Relaxed structures: Cmcm AgCuS(010) on Pm-3m LaAlO3(110)

2 cells of AgCuS(010) on 3 of LaAlO3(110), with [100] along [001]; the film is strained by −1.3% and −4.0% in the plane and +3.1% along its normal. The learned potential PET-MAD placed the film on the substrate, for up to three pairs of terminations. DFT then relaxed up to 6 Å on each side of the interface, with the rest of the substrate held and the rest of the film rigid, and the same atoms of each slab alone.

The interface (28 Ag, 21 Al, 28 Cu, 21 La, 63 O and 28 S atoms), relaxed in r2SCAN+rVV10:
189
Lattice="3.7748 0 0 0 16.0153 0 0 0 56" pbc="T T F"
O 1.888 4.324 6.668
O 1.888 9.662 6.668
O 1.888 15 6.668
O 0.001 2.529 7.568
La 0.001 5.275 7.632
O 0.001 7.867 7.568
La 0.001 10.613 7.632
O 0.001 13.205 7.568
La 0.001 15.952 7.632
Al 1.889 2.825 7.741
Al 1.889 8.163 7.741
Al 1.889 13.501 7.741
O 1.889 1.278 8.877
O 1.889 6.617 8.877
O 1.889 11.955 8.877
O 1.887 3.895 9.194
O 1.887 9.234 9.194
O 1.887 14.572 9.194
O 0 0.019 10.352
Al 1.888 0.004 10.351
La 3.773 2.647 10.378
Al 1.888 5.342 10.351
O 0 5.357 10.352
La 3.773 7.986 10.378
O 0 10.696 10.352
Al 1.888 10.68 10.351
La 3.773 13.324 10.378
O 1.888 1.38 11.646
O 1.888 6.718 11.646
O 1.888 12.057 11.646
O 1.89 4.064 11.76
O 1.89 9.403 11.76
O 1.89 14.741 11.76
La 0 0 13.028
O 0 2.669 13.028
Al 1.887 2.669 13.028
La 0 5.338 13.028
O 0 8.008 13.028
Al 1.887 8.008 13.028
La 0 10.677 13.028
O 0 13.346 13.028
Al 1.887 13.346 13.028
O 1.887 1.335 14.363
O 1.887 4.004 14.363
O 1.887 6.673 14.363
O 1.887 9.342 14.363
O 1.887 12.011 14.363
O 1.887 14.681 14.363
O 0 0 15.697
Al 1.887 0 15.697
La 0 2.669 15.697
O 0 5.338 15.697
Al 1.887 5.338 15.697
La 0 8.008 15.697
O 0 10.677 15.697
Al 1.887 10.677 15.697
La 0 13.346 15.697
O 1.887 1.335 17.032
O 1.887 4.004 17.032
O 1.887 6.673 17.032
O 1.887 9.342 17.032
O 1.887 12.011 17.032
O 1.887 14.681 17.032
La 0 0 18.366
O 0 2.669 18.366
Al 1.887 2.669 18.366
La 0 5.338 18.366
O 0 8.008 18.366
Al 1.887 8.008 18.366
La 0 10.677 18.366
O 0 13.346 18.366
Al 1.887 13.346 18.366
O 1.887 9.404 19.645
O 1.887 14.737 19.632
O 1.887 1.384 19.733
O 1.887 4.047 19.672
O 1.887 6.716 19.775
O 1.887 12.059 19.774
O 0 0.026 21.003
La 0 2.665 20.992
Al 1.887 16.001 20.997
O 0 5.345 21.076
Al 1.887 5.346 21.075
La 3.774 8.019 21.053
O 0 10.699 21.08
Al 1.887 10.672 21.076
La 3.774 13.31 21.06
O 1.887 9.201 22.211
O 1.887 14.603 22.225
O 1.887 3.939 22.29
O 1.887 1.281 22.421
O 1.887 6.523 22.6
O 1.887 11.929 22.567
Al 1.887 2.718 23.582
La 0 15.977 23.6
O 0 2.487 23.69
O 3.774 7.897 23.702
Al 1.887 8.094 23.66
O 0 13.393 23.655
Al 1.887 13.512 23.749
La 3.774 5.279 23.817
La 3.774 10.732 23.851
O 1.887 9.573 24.735
O 1.887 15.198 24.72
O 1.887 3.922 24.916
S 1.886 12.378 25.94
S 1.88 6.54 26.055
Ag 1.883 2.838 26.718
Ag 1.869 8.902 26.772
Ag 1.881 14.954 26.915
Cu 3.774 12.849 26.959
Cu 3.768 6.098 27.125
S 1.883 1.106 28.405
S 1.874 10.395 28.713
Cu 3.771 15.874 28.723
Ag 1.876 7.254 28.844
Cu 3.762 9.228 28.851
S 3.761 13.598 29.133
S 3.761 5.153 29.183
Ag 3.759 2.93 30.151
Cu 1.874 13.367 30.324
Cu 1.874 5.064 30.439
Cu 1.871 1.083 30.707
Cu 1.873 9.323 30.749
Ag 3.761 11.452 30.671
Ag 3.762 7.094 30.965
Ag 3.761 15.034 31.32
S 3.761 1.302 32.061
S 3.761 9.31 32.061
S 1.873 5.307 32.678
S 1.873 13.315 32.678
Cu 3.761 5.305 33.89
Cu 3.761 13.313 33.89
Ag 1.871 3.299 34.094
Ag 1.874 7.307 34.105
Ag 1.871 11.307 34.094
Ag 1.874 15.315 34.105
Cu 3.761 1.302 34.313
Cu 3.761 9.31 34.313
S 1.873 1.302 35.524
S 1.873 9.31 35.524
S 3.76 5.307 36.141
S 3.76 13.315 36.141
Cu 1.873 5.305 37.352
Cu 1.873 13.313 37.352
Ag 3.759 3.299 37.557
Ag 3.761 7.307 37.568
Ag 3.759 11.307 37.557
Ag 3.761 15.315 37.568
Cu 1.873 1.302 37.776
Cu 1.873 9.31 37.776
S 3.761 1.302 38.987
S 3.761 9.31 38.987
S 1.873 5.307 39.604
S 1.873 13.315 39.604
Cu 3.761 5.305 40.816
Cu 3.761 13.313 40.816
Ag 1.871 3.299 41.02
Ag 1.874 7.307 41.031
Ag 1.871 11.307 41.02
Ag 1.874 15.315 41.031
Cu 3.761 1.302 41.239
Cu 3.761 9.31 41.239
S 1.873 1.302 42.45
S 1.873 9.31 42.45
S 3.76 5.307 43.067
S 3.76 13.315 43.067
Cu 1.872 5.3 44.292
Cu 1.872 13.308 44.292
Ag 3.76 3.272 44.429
Ag 3.761 7.33 44.447
Ag 3.76 11.28 44.429
Ag 3.761 15.337 44.447
Cu 1.875 1.297 44.699
Cu 1.875 9.305 44.699
S 3.762 1.303 45.904
S 3.762 9.31 45.904
S 1.878 5.302 46.575
S 1.878 13.31 46.575
Cu 3.767 5.286 47.508
Cu 3.767 13.294 47.508
Ag 1.879 3.26 47.955
Ag 1.879 7.335 47.957
Ag 1.879 11.267 47.955
Ag 1.879 15.343 47.957
Cu 3.769 1.294 48.216
Cu 3.769 9.301 48.216
S 1.881 1.295 49.393
S 1.881 9.302 49.393

The strained slab of Cmcm AgCuS(010) alone (28 Ag, 28 Cu and 28 S atoms), relaxed in r2SCAN+rVV10:
84
Lattice="3.7748 0 0 0 16.0153 0 0 0 38.4" pbc="T T F"
S 1.874 5.307 7.395
S 1.874 13.315 7.395
Cu 3.761 5.31 8.555
Cu 3.761 13.318 8.555
Ag 1.873 3.339 8.828
Ag 1.873 7.279 8.827
Ag 1.874 11.346 8.826
Ag 1.873 15.285 8.828
Cu 3.756 1.29 9.28
Cu 3.758 9.292 9.281
S 1.869 1.308 10.217
S 1.871 9.317 10.217
S 3.758 5.32 10.867
S 3.76 13.327 10.866
Cu 1.87 5.316 12.061
Cu 1.873 13.326 12.06
Ag 3.757 3.342 12.323
Ag 3.757 7.287 12.344
Ag 3.756 11.351 12.325
Ag 3.757 15.293 12.346
Cu 1.871 1.31 12.493
Cu 1.871 9.32 12.493
S 3.758 1.318 13.699
S 3.758 9.325 13.699
S 1.87 5.322 14.316
S 1.87 13.33 14.316
Cu 3.758 5.32 15.527
Cu 3.758 13.328 15.527
Ag 1.869 3.315 15.731
Ag 1.871 7.323 15.742
Ag 1.869 11.322 15.731
Ag 1.871 15.33 15.742
Cu 3.758 1.317 15.951
Cu 3.758 9.325 15.951
S 1.871 1.318 17.162
S 1.871 9.325 17.162
S 3.758 5.322 17.779
S 3.758 13.33 17.779
Cu 1.871 5.32 18.99
Cu 1.871 13.328 18.99
Ag 3.756 3.315 19.194
Ag 3.759 7.323 19.205
Ag 3.756 11.322 19.194
Ag 3.759 15.33 19.205
Cu 1.871 1.317 19.414
Cu 1.871 9.325 19.414
S 3.758 1.318 20.625
S 3.758 9.325 20.625
S 1.87 5.322 21.241
S 1.87 13.33 21.241
Cu 3.758 5.32 22.453
Cu 3.758 13.328 22.453
Ag 1.869 3.315 22.657
Ag 1.871 7.323 22.668
Ag 1.869 11.322 22.657
Ag 1.871 15.33 22.668
Cu 3.758 1.317 22.877
Cu 3.758 9.325 22.877
S 1.871 1.318 24.087
S 1.871 9.325 24.087
S 3.758 5.322 24.704
S 3.758 13.33 24.704
Cu 1.87 5.316 25.929
Cu 1.87 13.323 25.929
Ag 3.757 3.287 26.066
Ag 3.758 7.345 26.084
Ag 3.757 11.295 26.066
Ag 3.758 15.352 26.084
Cu 1.872 1.313 26.336
Cu 1.872 9.32 26.336
S 3.76 1.318 27.542
S 3.76 9.326 27.542
S 1.875 5.317 28.213
S 1.875 13.325 28.213
Cu 3.764 5.301 29.145
Cu 3.764 13.309 29.145
Ag 1.876 3.275 29.592
Ag 1.876 7.351 29.594
Ag 1.876 11.282 29.592
Ag 1.876 15.358 29.594
Cu 3.766 1.309 29.854
Cu 3.766 9.316 29.854
S 1.879 1.31 31.03
S 1.879 9.318 31.03
